Relaxed structures: P4/nmm PrOI(001) on Pn-3m Cu2O(110)

3 cells of PrOI(001) on 2 of Cu2O(110), with [100] along [001]; the film is strained by +3.3% and −2.6% in the plane and +0.6% along its normal. The learned potential PET-MAD placed the film on the substrate, for up to three pairs of terminations. DFT then relaxed up to 6 Å on each side of the interface, with the rest of the substrate held and the rest of the film rigid, and the same atoms of each slab alone.

The interface (64 Cu, 12 I, 44 O and 12 Pr atoms), relaxed in r2SCAN+rVV10:
132
Lattice="4.2398 0 0 0 11.9919 0 0 0 53.76" pbc="T T F"
Cu 1.817 3.002 6.647
Cu 1.817 8.998 6.647
O 2.245 0.005 7.33
O 0.049 3.002 7.3
O 2.245 6.001 7.33
O 0.049 8.998 7.3
Cu 3.363 1.411 7.458
Cu 3.365 4.595 7.462
Cu 3.363 7.407 7.458
Cu 3.365 10.591 7.462
Cu 1.143 0.005 8.776
Cu 1.143 6.001 8.776
Cu 0.923 2.997 8.963
Cu 0.923 8.993 8.963
O 0.05 0.005 10.276
Cu 3.24 1.518 10.319
O 2.153 3.004 10.343
Cu 3.244 4.486 10.314
O 0.05 6.001 10.276
Cu 3.24 7.514 10.319
O 2.153 9 10.343
Cu 3.244 10.482 10.314
Cu 1.06 0 11.798
Cu 1.06 2.998 11.798
Cu 1.06 5.996 11.798
Cu 1.06 8.994 11.798
O 2.12 0 13.297
Cu 3.18 1.499 13.297
O 0 2.998 13.297
Cu 3.18 4.497 13.297
O 2.12 5.996 13.297
Cu 3.18 7.495 13.297
O 0 8.994 13.297
Cu 3.18 10.493 13.297
Cu 1.06 0 14.796
Cu 1.06 2.998 14.796
Cu 1.06 5.996 14.796
Cu 1.06 8.994 14.796
O 0 0 16.295
Cu 3.18 1.499 16.295
O 2.12 2.998 16.295
Cu 3.18 4.497 16.295
O 0 5.996 16.295
Cu 3.18 7.495 16.295
O 2.12 8.994 16.295
Cu 3.18 10.493 16.295
Cu 1.06 0 17.794
Cu 1.06 2.998 17.794
Cu 1.06 5.996 17.794
Cu 1.06 8.994 17.794
O 2.12 0 19.293
Cu 3.18 1.499 19.293
O 0 2.998 19.293
Cu 3.18 4.497 19.293
O 2.12 5.996 19.293
Cu 3.18 7.495 19.293
O 0 8.994 19.293
Cu 3.18 10.493 19.293
Cu 1.06 0 20.792
Cu 1.06 2.998 20.792
Cu 1.06 5.996 20.792
Cu 1.06 8.994 20.792
O 0 0 22.291
Cu 3.18 1.499 22.291
O 2.12 2.998 22.291
Cu 3.18 4.497 22.291
O 0 5.996 22.291
Cu 3.18 7.495 22.291
O 2.12 8.994 22.291
Cu 3.18 10.493 22.291
Cu 1.06 0 23.79
Cu 1.06 2.998 23.79
Cu 1.06 5.996 23.79
Cu 1.06 8.994 23.79
O 2.127 0.01 25.275
Cu 3.209 1.501 25.273
O 0.037 3 25.308
Cu 3.21 4.501 25.273
O 2.128 5.992 25.274
Cu 3.19 7.493 25.261
O 0.005 8.997 25.286
Cu 3.191 10.502 25.262
Cu 0.96 6.045 26.702
Cu 0.963 11.95 26.707
Cu 1.109 3.003 26.816
Cu 1.042 9.001 26.81
Cu 3.217 1.542 28.067
Cu 3.212 4.47 28.067
O 4.169 6.048 28.249
Cu 3.089 7.54 28.165
Cu 3.089 10.469 28.169
O 2.163 3.005 28.301
O 2.031 9.004 28.328
O 4.173 11.957 28.255
Cu 1.53 0.176 29.23
Cu 1.528 5.851 29.224
I 2.424 1.012 31.45
I 2.426 5.047 31.452
I 2.48 9.026 31.521
Pr 0.344 3.03 33.341
Pr 0.342 7.049 33.341
Pr 0.342 11.005 33.34
O 0.336 1.037 34.544
O 2.458 3.03 34.461
O 0.336 5.024 34.544
O 2.461 7.02 34.502
O 2.461 11.033 34.502
O 0.343 9.027 34.578
Pr 2.459 1.032 35.697
Pr 2.459 5.029 35.697
Pr 2.459 9.026 35.697
I 0.339 3.031 37.566
I 0.339 7.028 37.566
I 0.339 11.025 37.566
I 2.459 1.032 40.782
I 2.459 5.029 40.782
I 2.459 9.026 40.782
Pr 0.339 3.03 42.653
Pr 0.339 7.028 42.653
Pr 0.339 11.025 42.653
O 2.464 3.029 43.847
O 2.464 7.026 43.847
O 2.464 11.023 43.847
O 0.342 1.028 43.886
O 0.342 5.026 43.886
O 0.342 9.023 43.886
Pr 2.463 1.026 45.07
Pr 2.463 5.024 45.07
Pr 2.463 9.021 45.07
I 0.341 3.03 46.998
I 0.341 7.027 46.998
I 0.341 11.024 46.998

The strained slab of P4/nmm PrOI(001) alone (12 I, 12 O and 12 Pr atoms), relaxed in r2SCAN+rVV10:
36
Lattice="4.2398 0 0 0 11.9919 0 0 0 28.8" pbc="T T F"
I 2.474 1.036 6.679
I 2.476 5.033 6.679
I 2.475 9.03 6.679
Pr 0.355 3.034 8.566
Pr 0.355 7.031 8.566
Pr 0.355 11.029 8.566
O 2.475 3.034 9.711
O 2.475 7.031 9.711
O 2.475 11.029 9.711
O 0.355 1.036 9.777
O 0.355 5.033 9.777
O 0.355 9.03 9.777
Pr 2.475 1.035 10.922
Pr 2.475 5.033 10.922
Pr 2.475 9.03 10.922
I 0.355 3.034 12.791
I 0.355 7.032 12.791
I 0.355 11.029 12.791
I 2.474 1.035 16.008
I 2.474 5.033 16.008
I 2.474 9.03 16.008
Pr 0.355 3.034 17.878
Pr 0.355 7.031 17.878
Pr 0.355 11.028 17.878
O 0.358 1.032 19.111
O 2.48 3.032 19.072
O 0.358 5.029 19.111
O 2.48 7.03 19.072
O 0.358 9.027 19.111
O 2.48 11.027 19.072
Pr 2.479 1.03 20.296
Pr 2.479 5.027 20.296
Pr 2.479 9.025 20.296
I 0.357 3.033 22.223
I 0.357 7.03 22.223
I 0.357 11.028 22.223
